Relaxed structures from a DFT study of an O vacancy in amorphous In-Ga-Zn oxide (In:Ga:Zn = 10:1:1)

They can include metastable forms and reference structures, such as a clean host or a free molecule. Learned potentials proposed many of the starting structures, and made any amorphous part.

A periodic cell (Ga6In60O104Zn6, charge +2), relaxed in r2SCAN:
176
Lattice="13.4252 0 0 0 13.4252 0 0 0 13.4252" pbc="T T T"
O 5.867 0.28 0.204
In 10.443 3.223 0.198
O 12.389 3.938 0.321
O 11.515 12.348 0.267
In 0.37 2.379 0.465
O 1.906 0.467 0.625
O 0.702 6.192 0.73
In 9.107 5.998 0.774
O 2.954 9.158 0.756
O 9.935 1.323 0.876
In 2.537 7.096 1.008
In 3.968 13.211 1.015
In 6.171 2.241 1.242
O 11.089 6.748 1.297
O 0.987 11.138 1.445
In 7.398 12.755 1.423
O 3.826 5.468 1.525
O 4.163 1.914 1.615
In 3.001 3.584 1.716
In 5.839 5.917 1.652
In 12.395 10.64 1.716
O 9.381 4.151 1.774
O 10.504 9.668 1.816
In 5.708 9.801 1.87
In 12.759 5.213 1.965
In 11.132 0.127 2.071
O 12.976 1.267 2.077
O 1.029 3.617 2.247
O 5.661 11.939 2.274
In 1.016 13.103 2.448
O 6.155 3.983 2.517
O 7.272 1.124 2.575
O 7.917 6.266 2.628
O 5.615 7.715 2.627
In 2.374 10.025 2.646
O 9.091 12.407 2.626
O 2.989 12.233 2.717
O 7.535 9.598 2.849
O 2.32 7.68 3.038
In 11.197 7.906 3.043
O 12.915 9.063 3.027
O 12.498 12.265 3.193
In 8.08 4.248 3.361
In 9.315 10.457 3.45
Ga 7.602 7.872 3.489
O 4.357 9.852 3.5
O 11.95 3.824 3.578
In 0.208 2.493 3.889
O 12.644 6.472 3.856
O 1.638 0.977 4.003
In 8.536 0.575 4.075
O 10.611 0.879 4.063
In 4.522 11.984 4.106
Zn 5.168 4.049 4.248
In 4.04 7.814 4.206
O 9.479 8.28 4.172
O 3.447 3.287 4.409
In 0.644 8.012 4.445
Zn 10.63 2.771 4.502
O 1.885 9.745 4.631
O 8.644 2.746 4.759
O 4.658 0.563 4.945
O 4.392 5.797 4.904
Ga 3.088 1.542 5.001
O 10.266 11.33 5.049
O 6.81 4.58 5.223
O 7.021 7.615 5.223
In 11.709 12.822 5.209
O 0.737 4.014 5.264
In 12.381 5.09 5.387
In 2.519 4.961 5.55
O 7.871 13.094 5.781
O 12.731 1.251 5.914
O 1.843 6.955 5.864
O 5.202 11.349 5.93
O 8.037 9.922 6.07
O 10.872 3.766 6.187
O 13.085 8.883 6.244
Ga 7.845 3.473 6.335
O 4.489 8.107 6.301
In 8.918 8.054 6.341
In 1.07 10.538 6.277
In 5.895 6.231 6.408
O 10.742 6.867 6.41
In 6.078 9.494 6.364
In 6.055 0.318 6.485
O 13.033 11.923 6.535
O 2.364 12.245 6.486
O 2.272 1.723 6.653
In 9.054 11.533 6.77
In 0.879 0.218 7.071
O 6.846 2.192 7.207
Ga 11.785 8.233 7.307
In 12.071 2.617 7.447
O 8.602 4.733 7.436
O 10.7 12.591 7.547
O 12.739 4.798 7.555
In 2.688 7.86 7.56
O 2.595 4.953 7.689
In 3.855 11.365 7.676
O 7.12 7.482 7.831
In 10.589 5.395 7.925
O 10.228 9.172 7.887
O 2.215 9.884 7.985
O 5.702 4.923 8.164
O 5.263 12.946 8.187
In 2.106 2.984 8.303
O 5.581 10.087 8.361
Zn 12.185 11.676 8.359
O 0.242 2.193 8.729
O 8.313 11.862 8.737
O 12.288 7.256 8.77
O 10.848 1.681 8.942
O 3.936 2.323 8.883
In 5.986 2.873 9.036
In 0.496 5.601 9.028
In 7.642 5.74 9.043
O 0.236 12.924 9.03
O 4.145 7.304 9.14
Zn 6.477 11.696 9.181
O 1.529 7.396 9.342
In 9.707 13.295 9.252
In 3.949 5.225 9.411
O 9.517 6.638 9.532
In 5.978 8.41 9.581
O 3.212 11.962 9.639
O 10.962 4.301 9.658
In 4.103 0.406 9.787
O 12.693 10.357 9.799
In 1.322 11.191 9.82
In 9.772 8.763 9.936
O 7.703 3.809 10.093
O 2.029 4.379 10.213
O 5.944 1.209 10.257
In 12.567 1.165 10.279
In 9.617 2.882 10.378
In 13.184 8.282 10.409
O 7.756 9.036 10.646
O 6.531 6.486 10.69
O 8.773 0.923 10.812
O 11.245 12.895 10.757
O 4.794 4.014 10.919
In 3.025 8.027 10.872
O 13.151 5.976 11.019
In 10.99 5.831 11.075
O 4.685 9.244 11.131
O 6.288 11.798 11.133
O 1.479 9.408 11.197
O 11.253 7.913 11.322
O 3.015 1.071 11.42
Zn 3.164 3.009 11.478
O 10.027 10.255 11.641
O 10.97 2.162 11.809
In 12.044 11.264 11.822
O 0.836 11.993 11.815
In 6.955 0.607 11.872
In 6.622 4.438 11.854
O 0.213 1.386 12.017
Zn 7.495 7.452 12.031
In 7.989 10.692 12.016
Ga 5.01 10.781 12.1
Ga 1.617 0.214 12.23
In 1.17 5.245 12.317
O 2.778 6.623 12.322
O 9.707 4.869 12.41
In 10.18 0.248 12.511
O 7.076 2.664 12.856
O 3.617 11.669 12.914
O 8.351 12.583 12.938
In 1.777 10.477 13.023
O 2.103 3.508 13.085
O 12.611 9.722 13.137
O 8.849 7.869 13.252
In 10.747 8.689 13.272
O 6.336 10.176 13.335
O 6.965 5.834 13.36

A periodic cell (Ga6In60O104Zn6, charge +2), relaxed in HSE06:
176
Lattice="13.4252 0 0 0 13.4252 0 0 0 13.4252" pbc="T T T"
O 5.863 0.287 0.212
In 10.434 3.229 0.196
O 11.496 12.371 0.252
In 0.353 2.385 0.444
O 12.369 3.908 0.365
O 1.932 0.461 0.613
O 0.724 6.139 0.723
In 9.14 5.992 0.794
O 2.875 9.145 0.751
O 9.969 1.33 0.878
In 2.522 7.095 1.002
In 3.969 13.22 0.995
In 6.177 2.258 1.25
O 3.865 5.488 1.435
O 11.103 6.679 1.391
In 7.404 12.782 1.419
In 3.022 3.624 1.488
O 0.998 11.152 1.452
O 4.168 1.958 1.572
In 5.869 5.929 1.661
In 12.427 10.618 1.74
O 9.347 4.13 1.764
O 10.535 9.665 1.82
In 5.773 9.803 1.892
In 12.741 5.226 1.954
In 11.171 0.135 2.055
O 13.026 1.255 2.066
O 1.109 3.603 2.178
O 5.717 11.923 2.295
O 6.161 3.999 2.528
In 1.051 13.108 2.453
O 7.287 1.144 2.564
O 7.951 6.267 2.644
O 5.654 7.715 2.638
In 2.387 10.024 2.633
O 9.09 12.417 2.607
O 3.027 12.25 2.698
O 7.577 9.585 2.869
O 2.351 7.649 3.04
O 12.927 9.027 3.024
In 11.213 7.893 3.069
O 12.507 12.264 3.184
In 8.085 4.251 3.369
In 9.345 10.475 3.419
Ga 7.655 7.867 3.519
O 4.355 9.842 3.451
O 12.018 3.797 3.573
In 0.307 2.533 3.809
O 12.664 6.45 3.894
In 8.56 0.585 4.048
O 10.628 0.871 4.043
O 1.645 0.974 4.038
In 4.549 11.963 4.093
In 4.069 7.809 4.188
O 9.516 8.314 4.19
Zn 5.179 4.027 4.258
In 0.674 7.979 4.436
Zn 10.673 2.757 4.501
O 1.858 9.739 4.594
O 3.534 3.24 4.68
O 8.67 2.757 4.759
O 4.422 5.801 4.88
O 4.639 0.504 4.986
O 10.213 11.382 5.037
Ga 3.079 1.496 5.096
O 0.804 3.987 5.247
O 6.841 4.584 5.228
O 7.073 7.612 5.248
In 11.709 12.808 5.203
In 12.456 5.037 5.389
In 2.571 4.958 5.577
O 7.835 13.127 5.734
O 1.873 6.943 5.872
O 5.15 11.265 5.914
O 12.691 1.182 6.004
O 10.922 3.756 6.181
O 13.082 8.835 6.227
O 8.025 9.929 6.166
Ga 7.852 3.469 6.337
O 4.51 8.083 6.283
In 1.043 10.493 6.256
In 5.917 6.228 6.393
In 8.93 8.089 6.367
In 6.076 9.474 6.414
In 6.059 0.356 6.496
O 10.693 6.884 6.451
O 12.987 11.851 6.534
O 2.308 12.2 6.456
O 2.251 1.618 6.75
In 9.003 11.6 6.751
In 0.835 0.142 7.074
O 6.829 2.21 7.219
Ga 11.782 8.22 7.312
In 12.058 2.591 7.469
O 8.618 4.69 7.469
O 12.751 4.816 7.546
In 2.704 7.862 7.554
In 3.82 11.361 7.633
O 10.656 12.577 7.578
O 2.589 4.919 7.693
O 7.105 7.473 7.85
In 10.59 5.378 7.908
O 10.255 9.177 7.929
O 2.214 9.866 7.946
O 5.218 12.946 8.146
O 5.706 4.926 8.155
In 2.063 2.972 8.295
O 5.551 10.074 8.386
Zn 12.146 11.661 8.364
O 8.236 11.973 8.689
O 0.193 2.272 8.806
O 12.302 7.266 8.779
O 3.896 2.37 8.941
O 10.816 1.686 8.952
In 0.483 5.621 9.028
In 7.646 5.736 9.042
O 0.195 12.934 9.03
In 5.97 2.886 9.053
O 4.136 7.298 9.143
Zn 6.427 11.701 9.179
O 1.527 7.405 9.332
In 9.678 13.309 9.266
In 3.939 5.222 9.376
O 9.512 6.639 9.538
In 5.976 8.398 9.597
O 3.16 11.989 9.571
In 4.071 0.412 9.744
O 10.938 4.317 9.653
O 12.695 10.375 9.825
In 1.297 11.213 9.825
In 9.764 8.748 9.941
O 7.69 3.813 10.11
O 5.916 1.191 10.233
O 2.018 4.426 10.201
In 12.533 1.181 10.294
In 9.604 2.892 10.369
In 13.179 8.3 10.398
O 6.561 6.494 10.695
O 7.762 9.042 10.657
O 8.749 0.941 10.824
O 11.217 12.91 10.767
O 4.797 4.047 10.897
In 3.01 8.037 10.855
O 13.135 5.987 11.012
In 10.982 5.851 11.06
O 4.68 9.221 11.142
O 6.271 11.779 11.139
O 1.474 9.423 11.188
O 11.252 7.935 11.319
O 2.987 1.06 11.379
Zn 3.152 3.002 11.373
O 10.005 10.273 11.661
O 10.938 2.174 11.804
In 12.041 11.301 11.835
O 0.839 11.998 11.819
In 6.923 0.639 11.867
In 6.602 4.469 11.852
O 0.179 1.361 12.034
In 7.971 10.718 12.006
Zn 7.51 7.462 12.054
Ga 5.015 10.748 12.117
Ga 1.608 0.224 12.227
In 1.181 5.275 12.27
O 2.751 6.66 12.313
O 9.748 4.896 12.43
In 10.155 0.263 12.515
O 7.008 2.682 12.844
O 3.63 11.643 12.926
O 8.323 12.607 12.929
O 2.069 3.502 12.983
In 1.775 10.49 13.018
O 12.586 9.756 13.145
In 10.713 8.774 13.239
O 8.891 7.846 13.271
O 6.348 10.143 13.34
O 6.978 5.838 13.368

A periodic cell (Ga6In60O104Zn6, charge +2), relaxed in r2SCAN:
176
Lattice="13.4252 0 0 0 13.4252 0 0 0 13.4252" pbc="T T T"
O 11.401 12.39 0.126
In 10.514 3.319 0.192
O 5.624 0.432 0.28
O 2.032 0.499 0.449
O 12.549 3.805 0.361
In 0.524 2.182 0.697
O 2.898 9.174 0.743
O 10.039 1.398 0.796
In 9.169 6.043 0.822
O 0.811 5.978 0.972
In 2.528 7.122 0.986
In 3.86 12.998 1.058
In 6.012 2.28 1.359
O 3.926 5.567 1.448
O 0.991 11.116 1.443
In 7.252 12.783 1.44
In 2.98 3.798 1.621
O 11.148 6.444 1.555
In 12.456 10.472 1.601
In 5.925 5.984 1.68
O 9.37 4.124 1.761
O 10.556 9.575 1.774
In 11.121 0.103 1.95
In 5.7 9.834 1.895
In 12.762 5.085 2.108
O 4.02 2.042 2.237
O 5.513 11.935 2.224
O 13.146 1.063 2.335
O 1.137 3.474 2.409
O 7.292 1.185 2.527
O 6.171 4.041 2.578
O 7.963 6.298 2.649
O 9.031 12.423 2.568
O 5.67 7.763 2.685
In 2.289 9.881 2.669
O 2.881 12.184 2.796
O 7.561 9.688 2.862
O 12.162 12.046 2.944
In 0.882 12.801 2.937
O 2.347 7.606 3.041
O 13.029 8.946 2.984
In 11.282 7.821 3.066
In 8.141 4.27 3.372
Ga 7.609 7.939 3.443
In 9.414 10.496 3.354
O 4.311 9.839 3.503
O 12.108 3.72 3.687
In 8.589 0.615 3.997
O 10.671 0.845 4.015
In 0.336 2.367 4.047
Ga 3.638 1.631 4.087
O 12.697 6.378 4.051
O 9.534 8.316 4.105
O 1.915 0.974 4.314
Zn 5.295 4.174 4.341
In 3.988 7.844 4.304
In 4.277 11.837 4.335
In 0.674 7.898 4.544
Zn 10.711 2.727 4.553
O 4.898 0.453 4.681
O 1.985 9.537 4.72
O 8.735 2.759 4.754
O 3.764 3.253 4.911
O 4.435 5.829 5.006
O 0.37 12.119 4.976
O 10.351 11.222 5.055
In 11.787 12.7 5.058
O 7.095 7.696 5.209
O 6.997 4.677 5.254
O 0.938 3.749 5.535
In 12.629 4.893 5.524
O 8.053 13.147 5.745
O 12.856 1.102 5.801
In 2.646 4.849 5.83
O 1.967 6.855 5.924
O 5.537 11.385 5.929
O 2.85 11.988 6.056
In 8.987 8.027 6.206
In 6.143 0.176 6.338
Ga 7.918 3.433 6.343
O 11.098 3.572 6.308
O 4.58 8.164 6.341
O 13.111 8.89 6.294
In 1.095 10.534 6.276
In 1.343 0.078 6.352
In 5.978 6.305 6.412
In 6.224 9.493 6.436
O 8.209 9.881 6.37
O 10.679 7.016 6.666
In 9.178 11.623 6.746
O 6.817 2.144 7.071
In 11.723 1.848 7.404
O 10.93 12.733 7.438
O 12.73 5.276 7.542
Ga 11.873 8.274 7.477
O 8.697 4.582 7.55
In 2.753 7.834 7.61
In 3.984 11.304 7.684
O 2.378 1.097 7.771
O 7.149 7.488 7.844
O 0.379 11.862 7.807
In 10.666 5.223 7.907
O 2.371 9.844 7.938
O 2.316 4.883 7.989
O 5.823 4.903 8.076
O 10.646 9.633 8.097
O 5.283 13.055 8.121
Zn 11.967 11.299 8.332
O 5.668 10.124 8.417
O 9.992 1.854 8.535
In 1.736 2.875 8.579
O 8.332 11.956 8.662
O 13.199 2.095 8.812
In 6.031 2.773 8.887
O 3.892 2.917 8.996
In 7.683 5.756 9.035
O 4.218 7.207 9.128
O 12.33 7.493 9.051
In 4.053 5.086 9.249
In 0.378 5.787 9.19
Zn 6.484 11.827 9.167
In 9.668 13.37 9.261
In 3.786 0.593 9.374
O 1.602 7.418 9.379
O 9.574 6.635 9.462
O 3.186 12.006 9.533
In 5.995 8.392 9.596
In 1.353 11.079 9.621
O 11.105 4.256 9.806
In 9.765 8.883 9.878
O 12.71 10.447 9.975
O 7.518 3.838 10.128
O 5.594 1.31 10.287
In 9.41 2.935 10.263
O 0.959 4.022 10.422
In 12.649 2.662 10.725
O 6.611 6.516 10.706
O 7.775 9.067 10.653
O 11.116 13.026 10.686
In 13.104 8.441 10.793
O 8.582 1 10.866
In 3.024 7.924 10.879
O 2.596 1.298 10.959
In 10.918 5.975 11.067
O 4.677 9.168 11.127
O 6.219 11.838 11.105
O 4.432 4.447 11.209
O 1.561 9.441 11.19
O 13.05 6.255 11.281
O 11.027 8.045 11.377
Zn 3.217 3.009 11.525
O 9.922 10.472 11.624
O 10.811 2.348 11.718
In 12.117 11.539 11.743
O 0.87 12.08 11.653
In 6.714 0.718 11.879
In 6.402 4.566 11.869
Ga 4.985 10.729 12.048
In 7.902 10.829 11.983
Ga 1.505 0.341 12.084
Zn 7.53 7.505 12.082
O 0.006 1.431 12.22
O 2.525 6.615 12.345
In 10.07 0.317 12.413
O 9.765 4.984 12.473
In 0.965 5.163 12.467
O 6.682 2.767 12.883
O 3.617 11.626 12.856
O 12.586 9.768 12.951
In 1.779 10.561 12.963
O 8.162 12.729 12.964
O 2.137 3.462 13.138
In 10.512 9.062 13.134
O 6.308 10.182 13.316
O 6.993 5.894 13.367
O 8.812 7.935 13.391

A periodic cell (Ga6In60O104Zn6, charge +2), relaxed in HSE06:
176
Lattice="13.4252 0 0 0 13.4252 0 0 0 13.4252" pbc="T T T"
O 11.38 12.443 0.087
In 10.525 3.32 0.194
O 5.598 0.459 0.28
O 2.086 0.514 0.408
O 12.549 3.775 0.394
In 0.546 2.173 0.695
O 2.796 9.144 0.739
O 10.053 1.405 0.786
In 9.194 6.039 0.829
O 0.82 5.944 0.985
In 2.511 7.108 1.002
In 3.865 12.947 1.027
In 5.981 2.298 1.371
In 7.244 12.824 1.422
O 3.935 5.586 1.456
O 0.997 11.122 1.466
In 2.968 3.833 1.617
O 11.153 6.408 1.615
In 12.483 10.436 1.643
O 9.35 4.12 1.744
In 5.936 5.997 1.679
O 10.575 9.566 1.773
In 11.146 0.109 1.921
In 5.751 9.846 1.917
In 12.765 5.063 2.117
O 5.532 11.929 2.176
O 13.179 1.04 2.327
O 4.023 2.127 2.276
O 1.147 3.451 2.398
O 7.285 1.209 2.51
O 9.01 12.436 2.538
O 6.177 4.066 2.581
O 7.981 6.304 2.648
O 5.698 7.765 2.703
In 2.296 9.869 2.662
O 2.891 12.209 2.793
O 7.594 9.676 2.874
O 12.145 12.041 2.929
O 13.032 8.912 2.997
In 0.886 12.787 2.964
O 2.375 7.599 3.065
In 11.296 7.8 3.091
In 9.435 10.52 3.304
In 8.139 4.277 3.361
Ga 7.642 7.932 3.462
O 4.307 9.848 3.471
O 12.127 3.71 3.691
In 8.594 0.63 3.959
O 10.667 0.844 3.99
In 0.348 2.369 4.038
Ga 3.63 1.651 4.105
O 12.716 6.374 4.079
O 9.562 8.33 4.112
O 1.91 0.983 4.336
Zn 5.296 4.186 4.349
In 4.034 7.843 4.284
In 4.242 11.832 4.352
Zn 10.716 2.725 4.55
In 0.698 7.887 4.561
O 4.871 0.442 4.686
O 8.739 2.778 4.74
O 1.951 9.564 4.696
O 3.786 3.252 4.963
O 4.442 5.838 5.03
O 10.3 11.26 5.025
O 0.341 12.134 4.981
In 11.763 12.709 5.052
O 7.136 7.708 5.231
O 7.009 4.688 5.252
O 0.951 3.774 5.491
In 12.643 4.887 5.53
O 8.005 13.162 5.681
O 12.835 1.101 5.819
In 2.655 4.845 5.849
O 5.512 11.36 5.92
O 1.968 6.845 5.959
O 2.823 11.985 6.058
In 9.021 8.073 6.192
In 6.124 0.191 6.327
Ga 7.919 3.444 6.338
O 11.105 3.583 6.3
O 4.594 8.176 6.314
O 13.107 8.886 6.296
In 1.078 10.532 6.271
In 1.323 0.075 6.361
In 5.997 6.311 6.413
In 6.229 9.495 6.467
O 8.211 9.882 6.483
O 10.666 7.026 6.684
In 9.124 11.677 6.709
O 6.833 2.146 7.072
In 11.75 1.905 7.413
O 10.89 12.688 7.431
O 12.722 5.262 7.546
Ga 11.88 8.262 7.485
O 8.707 4.577 7.559
In 2.772 7.84 7.61
In 3.967 11.298 7.674
O 2.346 1.088 7.782
O 0.364 11.837 7.804
In 10.664 5.238 7.912
O 7.111 7.474 7.868
O 2.365 9.837 7.92
O 2.323 4.836 7.997
O 5.839 4.892 8.068
O 10.664 9.595 8.146
O 5.254 13.046 8.086
Zn 11.944 11.278 8.336
O 5.636 10.114 8.426
O 10.033 1.848 8.546
In 1.757 2.853 8.626
O 8.274 12.058 8.606
O 13.204 2.121 8.83
In 6.053 2.761 8.889
O 3.927 2.89 8.968
In 7.685 5.751 9.036
O 12.357 7.467 9.042
O 4.21 7.184 9.12
In 4.071 5.065 9.218
In 0.385 5.774 9.181
Zn 6.455 11.831 9.171
In 9.664 13.376 9.25
In 3.792 0.59 9.353
O 1.614 7.395 9.369
O 9.569 6.639 9.482
O 3.159 12.015 9.503
In 5.984 8.374 9.598
In 1.344 11.079 9.613
O 11.088 4.275 9.804
In 9.748 8.864 9.897
O 12.719 10.459 9.997
O 7.527 3.831 10.134
In 9.425 2.937 10.25
O 5.625 1.263 10.255
O 0.949 4.029 10.43
In 12.654 2.671 10.736
O 6.625 6.501 10.706
O 7.764 9.054 10.651
O 11.074 12.996 10.684
In 13.108 8.437 10.752
O 8.586 1.027 10.874
O 2.601 1.313 10.926
In 3.004 7.899 10.878
In 10.928 5.988 11.069
O 4.662 9.114 11.13
O 6.197 11.774 11.108
O 4.439 4.437 11.172
O 1.546 9.428 11.182
O 13.054 6.254 11.28
O 11.056 8.063 11.37
Zn 3.218 3.015 11.544
O 9.881 10.459 11.645
O 10.822 2.362 11.709
O 0.878 12.085 11.656
In 12.123 11.56 11.752
In 6.712 0.77 11.891
In 6.391 4.586 11.86
In 7.879 10.828 11.989
Ga 1.524 0.35 12.062
Zn 7.527 7.513 12.094
Ga 4.982 10.665 12.056
O 0.038 1.45 12.214
In 10.052 0.331 12.401
O 2.521 6.612 12.357
O 9.818 5 12.495
In 0.97 5.177 12.465
O 6.615 2.793 12.889
O 3.613 11.552 12.871
O 8.12 12.751 12.942
O 12.575 9.817 12.989
In 1.741 10.548 12.96
O 2.141 3.482 13.141
In 10.522 9.082 13.127
O 6.311 10.111 13.315
O 6.981 5.904 13.365
O 8.866 7.903 13.372

A periodic cell (Ga6In60O104Zn6, charge +2), relaxed in r2SCAN:
176
Lattice="13.4252 0 0 0 13.4252 0 0 0 13.4252" pbc="T T T"
O 6.96 5.959 0.056
O 6.436 10.475 0.063
In 10.415 3.364 0.248
O 11.453 12.368 0.201
O 5.64 0.492 0.311
O 2.065 0.624 0.462
O 12.437 3.785 0.463
O 2.85 9.177 0.59
In 0.464 2.24 0.779
O 0.683 6.04 0.846
O 10.06 1.42 0.913
In 9.097 6.095 0.862
In 2.445 7.108 1.015
In 3.851 13.159 1.177
In 6.076 2.339 1.426
O 11.107 6.524 1.414
O 0.995 11.253 1.374
O 3.886 5.577 1.516
In 12.435 10.649 1.505
In 7.214 12.808 1.469
O 10.559 9.677 1.63
In 2.964 3.784 1.702
O 9.255 4.179 1.792
In 5.881 6.039 1.801
In 5.747 9.92 1.995
In 11.166 0.183 2.083
In 12.709 5.124 2.1
O 4.039 2.034 2.297
O 5.479 12.026 2.336
O 1.082 3.558 2.448
O 13.141 1.138 2.456
In 2.309 9.989 2.536
O 7.246 1.179 2.622
O 9.042 12.522 2.555
O 6.196 4.095 2.665
O 7.978 6.391 2.75
O 5.713 7.851 2.752
O 13.038 9.07 2.805
In 11.298 7.938 2.879
O 2.847 12.285 2.874
O 2.342 7.749 2.962
O 7.566 9.804 3.001
O 12.161 12.078 3.037
In 0.848 12.872 3.089
In 9.484 10.594 3.244
In 8.179 4.398 3.515
Ga 7.582 8.03 3.531
O 4.269 9.887 3.487
O 11.959 3.822 3.753
O 12.653 6.542 3.877
O 9.633 8.505 4.017
In 8.59 0.659 4.051
O 10.67 0.883 4.182
Ga 3.606 1.689 4.173
In 0.293 2.566 4.181
O 1.864 1.105 4.423
Zn 5.234 4.248 4.38
In 0.646 8.047 4.38
In 3.849 7.966 4.427
In 4.3 11.839 4.395
O 1.918 9.731 4.562
O 4.833 0.482 4.79
Zn 10.716 2.745 4.789
O 8.709 2.808 4.859
O 3.635 3.383 4.865
O 4.432 5.932 5.007
O 10.245 11.316 5.03
O 0.326 12.234 5.106
O 0.755 4.276 5.334
O 7.236 7.793 5.339
In 11.743 12.776 5.284
O 6.929 4.717 5.351
In 12.308 5.242 5.479
O 2.083 7.155 5.688
In 2.561 5.051 5.83
O 8.01 13.221 5.818
O 12.921 1.256 5.953
O 10.202 6.25 5.959
O 5.63 11.289 5.974
In 9.349 8.059 6.058
O 2.894 11.995 6.108
O 13.147 8.94 6.177
In 1.156 10.568 6.248
In 1.378 0.136 6.444
In 6.087 0.213 6.422
Ga 7.767 3.405 6.403
O 4.612 8.242 6.429
O 11.186 3.683 6.47
In 5.928 6.367 6.461
In 6.417 9.418 6.625
In 9.06 11.616 6.708
O 8.484 9.655 6.982
O 6.637 2.166 7.157
O 12.397 6.207 7.501
O 10.9 12.424 7.48
In 2.763 7.818 7.638
In 12.256 2.322 7.659
Ga 12.579 8.066 7.658
In 4.039 11.229 7.706
O 8.543 4.281 7.805
In 10.421 5.245 7.817
O 0.375 11.767 7.825
O 2.493 0.986 7.9
O 2.455 5.712 7.904
O 2.39 9.814 7.929
O 6.901 7.503 8.007
O 0.293 3.763 8.111
O 11.071 9.1 8.146
O 5.67 5.034 8.207
O 5.308 12.98 8.195
Zn 12.001 11.018 8.257
O 5.702 10.137 8.529
O 8.367 11.95 8.697
O 10.545 1.762 8.845
O 3.741 3.147 8.878
In 5.822 2.937 8.952
In 0.486 5.586 9.028
O 0.494 7.805 8.975
In 1.707 2.572 9.054
In 7.55 5.75 9.085
O 13.385 1.318 9.176
Zn 6.54 11.818 9.232
In 9.766 13.319 9.219
O 9.499 6.667 9.318
In 3.822 0.443 9.477
In 3.824 5.198 9.477
O 3.941 7.401 9.485
In 1.348 11.072 9.6
O 3.244 11.872 9.627
O 10.918 4.307 9.671
In 5.939 8.411 9.709
In 9.682 8.809 9.718
O 12.709 10.43 10.028
In 9.312 2.931 10.145
O 7.435 3.852 10.218
O 5.461 1.415 10.35
O 1.776 4.433 10.462
O 8.529 0.946 10.731
In 12.163 1.618 10.723
O 7.814 9.127 10.661
O 6.589 6.57 10.803
O 11.132 13.13 10.84
O 2.528 1.39 10.928
In 13.141 8.452 10.915
In 10.879 5.873 11.03
O 13.041 6.17 11.051
O 11.048 7.98 11.186
O 1.623 9.457 11.169
O 6.285 11.953 11.164
O 4.585 4.365 11.269
In 3.23 8.158 11.316
O 4.92 9.281 11.414
Zn 3.192 3.12 11.617
O 9.999 10.502 11.613
O 0.875 12.136 11.636
O 10.561 2.358 11.798
In 12.101 11.519 11.77
In 6.707 0.79 11.863
In 6.485 4.575 11.995
In 7.983 10.867 11.996
Ga 1.505 0.404 12.134
Zn 7.525 7.544 12.119
Ga 5.09 10.933 12.212
O 13.376 1.38 12.359
In 0.991 5.175 12.375
O 2.552 6.631 12.386
O 9.69 5.043 12.492
In 9.959 0.325 12.56
O 12.619 9.681 12.863
In 1.815 10.692 12.93
O 3.652 11.759 12.948
O 6.85 2.763 12.972
In 10.564 8.982 13.034
O 8.161 12.778 12.996
O 2.091 3.488 13.219
O 8.808 7.999 13.381
